Relaxed point defects in ScTi4N5 (Immm)

Each is one defect in a periodic cell, named by the atoms that it adds and removes. Nearby atoms may have rearranged, and its site needn't be the most stable one. Unless it was free, the lattice is the bulk crystal's, which may come from another functional.

One Ti vacancy (N40Sc8Ti31), relaxed in r2SCAN:
79
Lattice="-9.0744 4.2849 0 1.5124 -6.4274 7.5642 -1.5124 6.4274 7.5642" pbc="T T T"
Sc 0 0 0.074
N -1.578 0.007 1.538
Ti -4.537 2.142 1.543
N -7.496 4.278 1.538
N 0.003 -2.225 3.022
Ti -2.955 -0.001 3.049
N -6.054 2.142 3.021
N -3.02 2.143 3.021
Ti -6.12 4.286 3.049
N -9.077 6.51 3.022
Ti -1.465 -2.063 4.467
N -4.532 0.018 4.537
Ti -4.537 2.142 4.51
Ti -1.48 2.075 4.475
Ti -7.594 2.21 4.475
N -4.543 4.267 4.537
Ti -7.609 6.348 4.467
N -1.558 0.006 4.584
N -7.517 4.279 4.584
Ti 0 0 5.939
Ti 0.002 -4.305 6.002
N -3.009 -2.139 5.969
N 0.005 -2.146 5.972
Ti -6.068 -0.018 6.028
N -6.049 2.146 5.986
N -3.025 2.139 5.986
Ti -3.006 4.303 6.028
N -9.079 6.431 5.972
N -6.066 6.424 5.969
Ti -9.077 8.59 6.002
Ti -3.06 -0.003 6.054
Ti -6.015 4.288 6.054
Sc -4.516 -2.153 7.54
Sc -1.497 -2.148 7.549
Sc -7.577 6.433 7.549
Sc -4.559 6.438 7.54
N -1.515 -4.285 7.56
N -7.567 -0.005 7.568
N -4.549 -0.004 7.57
N -1.518 -0.002 7.561
Sc -7.56 2.141 7.567
Sc -4.537 2.142 7.586
Sc -1.515 2.144 7.567
N -7.557 4.287 7.561
N -4.526 4.288 7.57
N -1.508 4.29 7.568
N -7.559 8.57 7.56
Ti 0.031 -4.346 9.148
N -3.017 -2.157 9.14
N 0.005 -2.147 9.145
Ti -6.069 -0.069 9.143
Ti -3.026 -0.029 9.106
Ti 0 0 9.1
Ti -6.048 4.314 9.106
Ti -3.005 4.354 9.143
N -9.079 6.432 9.145
N -6.057 6.442 9.14
Ti -9.105 8.631 9.148
N -3.025 2.135 9.152
N -6.049 2.15 9.152
Ti -1.494 -2.116 10.626
N -4.546 0.002 10.587
N -1.513 -0.022 10.587
Ti -4.537 2.142 10.63
Ti -1.527 2.078 10.632
Ti -7.548 2.207 10.632
N -7.562 4.307 10.587
N -4.528 4.283 10.587
Ti -7.58 6.401 10.626
N 0.001 -2.158 12.105
Ti -3.045 -0.041 12.053
Ti 0 0 12.068
N -6.051 2.141 12.096
N -3.023 2.144 12.096
Ti -6.029 4.325 12.053
N -9.075 6.442 12.105
N -1.51 0.002 13.549
Ti -4.537 2.142 13.542
N -7.564 4.283 13.549

One Sc vacancy (N40Sc7Ti32), relaxed in r2SCAN:
79
Lattice="-9.0744 4.2849 0 1.5124 -6.4274 7.5642 -1.5124 6.4274 7.5642" pbc="T T T"
N -1.54 0.004 1.63
Ti -4.537 2.142 1.562
N -7.534 4.281 1.63
N 0.002 -2.143 3.017
Ti 0 0 2.983
N -6.054 2.142 3.025
N -3.021 2.143 3.025
N -9.077 6.428 3.017
Ti -3.043 -0.01 3.082
Ti -6.032 4.295 3.082
Ti -1.501 -2.125 4.488
N -1.509 0.001 4.54
Ti -4.537 2.142 4.517
Ti -1.52 2.122 4.506
Ti -7.554 2.163 4.506
N -7.565 4.284 4.54
Ti -7.573 6.409 4.488
N -4.553 0.004 4.555
N -4.522 4.281 4.555
N -3.028 -2.152 5.986
N 0.005 -2.147 5.984
Ti -3.041 -0.028 6.031
Ti 0 0 6.022
N -6.052 2.146 5.988
N -3.023 2.139 5.988
Ti -6.033 4.313 6.031
N -9.079 6.432 5.984
N -6.047 6.437 5.986
Ti 0.05 -4.352 6.052
Ti -6.098 -0.078 6.061
Ti -2.977 4.363 6.061
Ti -9.125 8.636 6.052
N -1.505 -4.293 7.564
Sc -4.614 -2.153 7.564
Sc -1.509 -2.158 7.564
N -7.566 0.004 7.564
N -4.554 -0.012 7.564
N -1.52 -0.011 7.564
Sc -4.537 2.142 7.564
Sc -1.517 2.126 7.564
Sc -7.558 2.159 7.564
N -7.554 4.296 7.564
N -4.52 4.297 7.564
N -1.508 4.281 7.564
Sc -7.565 6.443 7.564
Sc -4.46 6.438 7.564
N -7.569 8.578 7.564
Ti 0.05 -4.352 9.076
N -3.028 -2.152 9.143
N 0.005 -2.147 9.145
Ti -6.098 -0.078 9.067
Ti -3.041 -0.028 9.097
Ti 0 0 9.107
N -6.052 2.146 9.141
N -3.023 2.139 9.141
Ti -6.033 4.313 9.097
Ti -2.977 4.363 9.067
N -9.079 6.432 9.145
N -6.047 6.437 9.143
Ti -9.125 8.636 9.076
Ti -1.501 -2.125 10.641
N -4.553 0.004 10.573
N -1.509 0.001 10.589
Ti -4.537 2.142 10.612
Ti -1.52 2.122 10.622
Ti -7.554 2.163 10.622
N -7.565 4.284 10.589
N -4.522 4.281 10.573
Ti -7.573 6.409 10.641
Ti -3.043 -0.01 12.047
Ti -6.032 4.295 12.047
N 0.002 -2.143 12.111
Ti 0 0 12.146
N -6.054 2.142 12.104
N -3.021 2.143 12.104
N -9.077 6.428 12.111
N -1.54 0.004 13.499
N -7.534 4.281 13.499
Ti -4.537 2.142 13.566

One N vacancy (N39Sc8Ti32), relaxed in r2SCAN:
79
Lattice="-9.0744 4.2849 0 1.5124 -6.4274 7.5642 -1.5124 6.4274 7.5642" pbc="T T T"
N -1.512 0.001 1.579
Ti -4.565 2.126 1.55
N -7.562 4.285 1.585
N -0.005 -2.142 3.024
Ti -0.055 0.002 3.013
N -6.049 2.143 3.033
N -3.025 2.142 3.027
Ti -5.994 4.283 3.013
N -9.075 6.427 3.033
Ti -3.014 -0.002 3.079
Ti -1.488 -2.091 4.511
N -4.543 -0.003 4.541
N -1.493 0.001 4.541
Ti -7.56 2.03 4.491
Ti -1.489 2.096 4.504
Ti -4.561 2.188 4.504
N -4.556 4.284 4.541
Ti -7.564 6.54 4.491
Ti -0.014 -4.283 6.003
N -3.023 -2.14 5.976
N -0.001 -2.14 5.987
Ti -6.045 0.01 6.03
Ti -3.009 0 5.991
N -6.05 2.148 5.989
N -3.025 2.142 5.977
Ti -3.04 4.285 5.991
N -9.074 6.422 5.989
N -6.049 6.425 5.987
Ti -9.079 8.56 6.03
Ti -0.06 0.004 6.084
Ti -5.989 4.281 6.084
Sc -7.561 2.146 7.544
Sc -7.564 6.424 7.544
N -1.512 -4.285 7.571
Sc -1.517 -2.157 7.572
Sc -4.541 -2.137 7.556
N -7.561 -0.001 7.563
N -4.534 -0.002 7.566
N -1.515 0 7.561
Sc -4.542 2.129 7.569
Sc -1.508 2.156 7.569
N -7.562 4.285 7.553
N -4.534 4.285 7.561
N -1.516 4.287 7.566
Sc -4.533 6.442 7.572
N -7.563 8.571 7.563
Ti 0.028 -4.268 9.114
N -3.025 -2.143 9.144
N 0.003 -2.14 9.14
Ti -6.059 -0.026 9.144
Ti -3.038 0.013 9.108
N -6.054 2.142 9.145
N -3.025 2.142 9.136
Ti -9.048 4.27 9.096
Ti -6.076 4.3 9.096
Ti -3.011 4.272 9.108
N -9.071 6.428 9.145
N -6.052 6.425 9.14
Ti -9.065 8.596 9.144
Ti -1.523 -2.141 10.643
N -4.533 0 10.589
N -1.515 -0.001 10.589
Ti -7.568 2.13 10.615
Ti -4.523 2.147 10.632
Ti -1.527 2.138 10.632
N -7.562 4.285 10.594
N -4.535 4.286 10.589
Ti -7.556 6.44 10.615
N 0.006 -2.14 12.105
Ti -3.049 -0.052 12.076
N -6.056 2.147 12.105
N -3.025 2.142 12.103
Ti -6.053 4.235 12.063
Ti -9.071 4.335 12.063
N -9.068 6.423 12.105
N -1.514 -0.002 13.541
N -7.562 4.285 13.542
Ti -4.523 2.14 13.568
Sc -9.071 4.279 15.12
